Relaxed structures: P4/nmm SnO(001) on Pm-3m Rb3AuO(100)

4 cells of SnO(001) on 2 of Rb3AuO(100), with [110] along [001]; the film is strained by +1.7% and +1.7% in the plane and −0.4% along its normal. The learned potential PET-MAD placed the film on the substrate, for up to three pairs of terminations. DFT then relaxed up to 6 Å on each side of the interface, with the rest of the substrate held and the rest of the film rigid, and the same atoms of each slab alone.

The interface (10 Au, 50 O, 30 Rb and 40 Sn atoms), relaxed in r2SCAN+rVV10:
130
Lattice="0 5.4624 0 -10.9247 0 0 0 0 64.8" pbc="T T F"
Rb -3.391 0.001 6.746
O -2.638 2.723 7.068
Rb -0.211 2.739 7.238
Au -10.708 0.009 9.599
Rb -3.408 2.73 9.592
Rb -7.949 2.737 9.658
Au -5.611 0.006 10.002
Rb -0.016 2.733 12.113
Rb -2.603 0.003 12.197
O -8.174 2.737 12.21
O -2.736 2.735 12.274
Rb -8.262 0.005 12.395
Rb -5.45 2.731 12.577
Au -5.462 0 15.016
Au 0 0 15.016
Rb -8.194 2.731 15.016
Rb -2.731 2.731 15.016
Rb -8.194 0 17.747
Rb -2.731 0 17.747
O -8.194 2.731 17.747
Rb -5.462 2.731 17.747
O -2.731 2.731 17.747
Rb 0 2.731 17.747
Au -5.462 0 20.478
Au 0 0 20.478
Rb -8.194 2.731 20.478
Rb -2.731 2.731 20.478
Rb -8.194 0 23.209
Rb -2.731 0 23.209
O -8.194 2.731 23.209
Rb -5.462 2.731 23.209
O -2.731 2.731 23.209
Rb 0 2.731 23.209
Au -5.462 0 25.94
Au 0 0 25.94
Rb -8.194 2.731 25.94
Rb -2.731 2.731 25.94
Rb -10.923 2.728 28.389
Rb -8.12 5.46 28.536
O -8.184 2.726 28.644
Rb -2.866 5.459 28.66
Rb -5.457 2.754 28.839
O -2.695 2.725 28.852
Au -0.002 5.449 30.728
Au -5.673 0.058 31.238
Rb -8.492 2.713 31.277
Rb -2.294 2.698 31.456
Rb -8.903 5.447 33.516
Rb -5.548 3.001 33.826
O -8.157 2.427 34.048
Sn -8.437 3.155 35.911
Sn -5.606 0.512 36.319
Sn -2.85 2.913 36.408
Sn -0.123 0.245 36.461
O -6.599 2.417 36.678
O -9.561 1.803 37.281
O -4.219 4.316 37.416
O -1.47 1.523 37.502
O -4.163 1.561 37.486
O -1.558 4.213 37.501
O -6.84 5.134 37.75
O -9.986 4.741 37.991
Sn -5.789 3.301 38.423
Sn -2.917 0.207 38.622
Sn -8.503 0.52 38.744
Sn -0.128 3.033 38.671
Sn -5.673 0.417 41.231
Sn -0.21 0.417 41.231
Sn -8.404 3.148 41.231
Sn -2.942 3.148 41.231
O -9.771 1.783 42.363
O -7.039 1.782 42.364
O -4.309 1.783 42.363
O -1.576 1.782 42.364
O -9.77 4.513 42.364
O -7.04 4.514 42.363
O -4.308 4.513 42.364
O -1.577 4.514 42.363
Sn -8.405 0.418 43.495
Sn -2.942 0.418 43.495
Sn -5.673 3.149 43.495
Sn -0.211 3.149 43.495
Sn -5.673 0.417 45.981
Sn -0.21 0.417 45.981
Sn -8.404 3.148 45.981
Sn -2.942 3.148 45.981
O -9.771 1.783 47.114
O -7.039 1.782 47.114
O -4.309 1.783 47.114
O -1.576 1.782 47.114
O -9.77 4.513 47.114
O -7.04 4.514 47.114
O -4.308 4.513 47.114
O -1.577 4.514 47.114
Sn -8.405 0.418 48.245
Sn -2.942 0.418 48.245
Sn -5.673 3.149 48.245
Sn -0.211 3.149 48.245
Sn -5.673 0.417 50.732
Sn -0.21 0.417 50.732
Sn -8.404 3.148 50.732
Sn -2.942 3.148 50.732
O -9.771 1.783 51.864
O -7.039 1.782 51.865
O -4.309 1.783 51.864
O -1.576 1.782 51.865
O -9.77 4.513 51.865
O -7.04 4.514 51.864
O -4.308 4.513 51.865
O -1.577 4.514 51.864
Sn -8.405 0.418 52.996
Sn -2.942 0.418 52.996
Sn -5.673 3.149 52.996
Sn -0.211 3.149 52.996
Sn -5.669 0.427 55.627
Sn -0.206 0.427 55.627
Sn -8.4 3.159 55.627
Sn -2.937 3.159 55.627
O -9.765 1.79 56.758
O -7.036 1.793 56.761
O -4.303 1.79 56.758
O -1.574 1.793 56.761
O -9.767 4.524 56.761
O -7.034 4.521 56.758
O -4.305 4.524 56.761
O -1.572 4.521 56.758
Sn -8.398 0.426 57.898
Sn -2.936 0.426 57.898
Sn -5.667 3.157 57.898
Sn -0.204 3.157 57.898

The strained slab of P4/nmm SnO(001) alone (40 O and 40 Sn atoms), relaxed in r2SCAN+rVV10:
80
Lattice="0 5.4624 0 -10.9247 0 0 0 0 35.84" pbc="T T F"
Sn -5.668 0.417 7.211
Sn -0.205 0.416 7.212
Sn -8.399 3.148 7.212
Sn -2.936 3.147 7.211
O -9.765 1.782 8.347
O -7.034 1.782 8.347
O -4.302 1.782 8.348
O -1.571 1.781 8.347
O -9.764 4.514 8.348
O -7.034 4.514 8.347
O -4.303 4.512 8.347
O -1.571 4.512 8.347
Sn -8.399 0.417 9.482
Sn -2.937 0.415 9.48
Sn -5.669 3.147 9.48
Sn -0.205 3.148 9.48
Sn -5.671 0.41 12.037
Sn -0.209 0.41 12.037
Sn -8.403 3.141 12.037
Sn -2.94 3.141 12.037
O -9.77 1.776 13.169
O -7.037 1.774 13.17
O -4.307 1.776 13.169
O -1.575 1.774 13.17
O -9.768 4.506 13.17
O -7.038 4.507 13.169
O -4.306 4.506 13.17
O -1.576 4.507 13.169
Sn -8.403 0.411 14.301
Sn -2.941 0.411 14.301
Sn -5.672 3.142 14.301
Sn -0.209 3.142 14.301
Sn -5.671 0.41 16.787
Sn -0.209 0.41 16.787
Sn -8.403 3.141 16.787
Sn -2.94 3.141 16.787
O -9.77 1.776 17.919
O -7.037 1.774 17.92
O -4.307 1.776 17.919
O -1.575 1.774 17.92
O -9.768 4.506 17.92
O -7.038 4.507 17.919
O -4.306 4.506 17.92
O -1.576 4.507 17.919
Sn -8.403 0.411 19.052
Sn -2.941 0.411 19.052
Sn -5.672 3.142 19.052
Sn -0.209 3.142 19.052
Sn -5.671 0.41 21.538
Sn -0.209 0.41 21.538
Sn -8.403 3.141 21.538
Sn -2.94 3.141 21.538
O -9.77 1.776 22.67
O -7.037 1.774 22.671
O -4.307 1.776 22.67
O -1.575 1.774 22.671
O -9.768 4.506 22.671
O -7.038 4.507 22.67
O -4.306 4.506 22.671
O -1.576 4.507 22.67
Sn -8.403 0.411 23.802
Sn -2.941 0.411 23.802
Sn -5.672 3.142 23.802
Sn -0.209 3.142 23.802
Sn -5.667 0.42 26.432
Sn -0.205 0.42 26.432
Sn -8.399 3.151 26.432
Sn -2.936 3.151 26.432
O -9.764 1.783 27.565
O -7.035 1.786 27.566
O -4.302 1.783 27.565
O -1.573 1.786 27.566
O -9.766 4.517 27.566
O -7.033 4.514 27.565
O -4.304 4.517 27.566
O -1.571 4.514 27.565
Sn -8.396 0.419 28.703
Sn -2.934 0.419 28.703
Sn -5.665 3.15 28.703
Sn -0.203 3.15 28.703

The interface (10 Au, 50 O, 30 Rb and 40 Sn atoms), relaxed in r2SCAN+rVV10:
130
Lattice="0 5.4624 0 -10.9247 0 0 0 0 64" pbc="T T F"
Rb -2.729 2.735 6.69
Au -0.621 0.004 6.872
Rb -8.287 0.006 8.585
Rb -10.872 2.735 9.149
O -2.958 2.733 9.229
O -8.184 2.733 9.346
Rb -2.685 0.002 9.627
Rb -5.586 2.727 9.945
Rb -8.446 2.731 12.034
Au -0.092 0.003 12.066
Rb -2.633 2.733 12.097
Au -5.392 0.002 12.22
Rb -8.194 0 14.784
Rb -2.731 0 14.784
O -8.194 2.731 14.784
Rb -5.462 2.731 14.784
O -2.731 2.731 14.784
Rb 0 2.731 14.784
Au -5.462 0 17.515
Au 0 0 17.515
Rb -8.194 2.731 17.515
Rb -2.731 2.731 17.515
Rb -8.194 0 20.247
Rb -2.731 0 20.247
O -8.194 2.731 20.247
Rb -5.462 2.731 20.247
O -2.731 2.731 20.247
Rb 0 2.731 20.247
Au -5.462 0 22.978
Au 0 0 22.978
Rb -8.194 2.731 22.978
Rb -2.731 2.731 22.978
Rb -8.194 0 25.709
Rb -2.731 0 25.709
O -8.194 2.731 25.709
Rb -5.462 2.731 25.709
O -2.731 2.731 25.709
Rb 0 2.731 25.709
Au -10.785 5.454 28.343
Au -5.482 5.458 28.287
Rb -8.006 2.716 28.389
Rb -3.009 2.73 28.485
Rb -0.085 2.72 30.69
Rb -7.887 5.438 30.843
O -8.24 2.709 31.11
O -2.712 2.718 31.133
Rb -5.266 2.702 31.753
Rb -2.711 5.446 31.875
Rb -8.338 2.679 33.571
Au -5.816 5.42 34.055
Sn -5.614 2.667 35.807
Sn -2.978 5.394 35.82
Sn -0.224 2.659 35.908
Sn -8.366 5.402 35.897
O -9.772 1.31 37.032
O -7.044 1.311 36.971
O -4.278 1.301 36.961
O -1.564 1.302 36.988
O -9.773 4.015 37.025
O -7.045 4.035 36.974
O -4.278 4.035 36.967
O -1.564 4.016 36.985
Sn -8.393 2.669 38.136
Sn -2.924 2.664 38.118
Sn -5.663 5.399 38.09
Sn -0.211 5.391 38.132
Sn -5.663 2.666 40.565
Sn -0.201 2.666 40.565
Sn -8.395 5.397 40.565
Sn -2.932 5.397 40.565
O -9.76 1.299 41.699
O -7.03 1.3 41.698
O -4.298 1.299 41.699
O -1.568 1.3 41.698
O -9.761 4.031 41.698
O -7.029 4.03 41.699
O -4.299 4.031 41.698
O -1.567 4.03 41.699
Sn -8.395 2.666 42.83
Sn -2.932 2.666 42.83
Sn -5.664 5.397 42.83
Sn -0.201 5.397 42.83
Sn -5.663 2.666 45.316
Sn -0.201 2.666 45.316
Sn -8.395 5.397 45.316
Sn -2.932 5.397 45.316
O -9.76 1.299 46.449
O -7.03 1.3 46.448
O -4.298 1.299 46.449
O -1.568 1.3 46.448
O -9.761 4.031 46.448
O -7.029 4.03 46.449
O -4.299 4.031 46.448
O -1.567 4.03 46.449
Sn -8.395 2.666 47.58
Sn -2.932 2.666 47.58
Sn -5.664 5.397 47.58
Sn -0.201 5.397 47.58
Sn -5.663 2.666 50.066
Sn -0.201 2.666 50.066
Sn -8.395 5.397 50.066
Sn -2.932 5.397 50.066
O -9.76 1.299 51.2
O -7.03 1.3 51.199
O -4.298 1.299 51.2
O -1.568 1.3 51.199
O -9.761 4.031 51.199
O -7.029 4.03 51.2
O -4.299 4.031 51.199
O -1.567 4.03 51.2
Sn -8.395 2.666 52.331
Sn -2.932 2.666 52.331
Sn -5.664 5.397 52.331
Sn -0.201 5.397 52.331
Sn -5.659 2.675 54.961
Sn -0.197 2.675 54.961
Sn -8.39 5.407 54.961
Sn -2.928 5.407 54.961
O -9.758 1.31 56.095
O -7.025 1.307 56.093
O -4.295 1.31 56.095
O -1.562 1.307 56.093
O -9.756 4.038 56.093
O -7.027 4.041 56.095
O -4.294 4.038 56.093
O -1.564 4.041 56.095
Sn -8.388 2.674 57.232
Sn -2.926 2.674 57.232
Sn -5.657 5.405 57.232
Sn -0.195 5.405 57.232
